Relaxed crystal structures

Ag2BaSnS4 (I222), relaxed in PBE:
{"group": "I222", "cell": {"a": 6.854, "b": 7.359, "c": 8.288}, "sites": [["Ag", "4i", 0, 0, 0.3155], ["Ba", "2b", 0.5, 0, 0], ["Sn", "2d", 0, 0.5, 0], ["S", "8k", 0.2048, 0.3117, 0.1718]]}

LiAgGa2S4 (I-4), relaxed in PBE:
{"group": "I-4", "cell": {"a": 5.7, "c": 10.499}, "sites": [["Ag", "2a", 0, 0, 0], ["Li", "2c", 0, 0.5, 0.25], ["Ga", "2b", 0, 0, 0.5], ["Ga", "2d", 0, 0.5, 0.75], ["S", "8g", 0.279, 0.2573, 0.1291]]}

LiAgAl2S4 (I-4), relaxed in PBE:
{"group": "I-4", "cell": {"a": 5.674, "c": 10.392}, "sites": [["Ag", "2a", 0, 0, 0], ["Li", "2c", 0, 0.5, 0.25], ["Al", "2b", 0, 0, 0.5], ["Al", "2d", 0, 0.5, 0.75], ["S", "8g", 0.2856, 0.2577, 0.1293]]}

AgCd2GaS4 (Pmn21), relaxed in PBE:
{"group": "Pmn2_1", "cell": {"a": 8.23, "b": 7.001, "c": 6.689}, "sites": [["Cd", "4b", 0.2474, 0.3252, 0], ["Ag", "2a", 0, 0.1577, 0.4977], ["Ga", "2a", 0, 0.8229, -0.0035], ["S", "4b", 0.266, 0.3248, 0.3836], ["S", "2a", 0, 0.1348, 0.8812], ["S", "2a", 0, 0.8215, 0.342]]}

AgAlSiS4 (I-4), relaxed in PBE:
{"group": "I-4", "cell": {"a": 5.755, "c": 9.567}, "sites": [["Ag", "2a", 0, 0, 0], ["Al", "2b", 0, 0, 0.5], ["Si", "2d", 0, 0.5, 0.75], ["S", "8g", 0.2934, 0.2468, 0.1358]]}

LiAgAl2S4 (Pc), relaxed in PBE:
{"group": "Pn", "cell": {"a": 7.976, "b": 6.601, "c": 6.376, "beta": 89.99}, "sites": [["Ag", "2a", 0.25, 0.3365, 0], ["Al", "2a", 0.754, 0.319, -0.0063], ["Li", "2a", 0.505, 0.8358, -0.0081], ["Al", "2a", 0.003, 0.8234, -0.0057], ["S", "2a", 0.2666, 0.3481, 0.399], ["S", "2a", 0.7421, 0.2999, 0.3509], ["S", "2a", 0.4838, 0.8507, 0.377], ["S", "2a", 0.0207, 0.821, 0.3517]]}

AgAlSiS4 (Pc), relaxed in PBE:
{"group": "Pn", "cell": {"a": 8.03, "b": 6.33, "c": 6.197, "beta": 90.02}, "sites": [["Ag", "2a", 0.25, 0.3237, 0], ["Al", "2a", 0.7585, 0.3088, -0.0022], ["Si", "2a", 0.0083, 0.8176, -0.003], ["S", "2a", 0.2807, 0.3405, 0.4079], ["S", "2a", 0.7405, 0.2907, 0.3676], ["S", "2a", 0.4866, 0.8654, 0.3717], ["S", "2a", 0.0228, 0.8218, 0.3446]]}

NaAgAl2S4 (Pc), relaxed in PBE:
{"group": "Pn", "cell": {"a": 8.356, "b": 6.681, "c": 6.499, "beta": 90.23}, "sites": [["Ag", "2a", 0.25, 0.3326, 0], ["Al", "2a", 0.7569, 0.3188, 0.0009], ["Na", "2a", 0.5105, 0.8273, -0.0041], ["Al", "2a", 0.0058, 0.8118, 0.0029], ["S", "2a", 0.2873, 0.3592, 0.3934], ["S", "2a", 0.728, 0.3091, 0.3493], ["S", "2a", 0.4829, 0.8567, 0.4173], ["S", "2a", 0.0255, 0.7873, 0.3519]]}

AgLuS2 (I41md), relaxed in PBE:
{"group": "I4_1md", "cell": {"a": 5.344, "c": 12.004}, "sites": [["Lu", "4a", 0, 0, 0], ["Ag", "4a", 0, 0, 0.4581], ["S", "4a", 0, 0, 0.2275], ["S", "4a", 0, 0, 0.7775]]}

AgAlSiS4 (I-4), relaxed in PBE:
{"group": "I-4", "cell": {"a": 5.611, "c": 9.765}, "sites": [["Ag", "2a", 0, 0, 0], ["Si", "2b", 0, 0, 0.5], ["Al", "2d", 0, 0.5, 0.75], ["S", "8g", 0.2858, 0.2769, 0.1308]]}
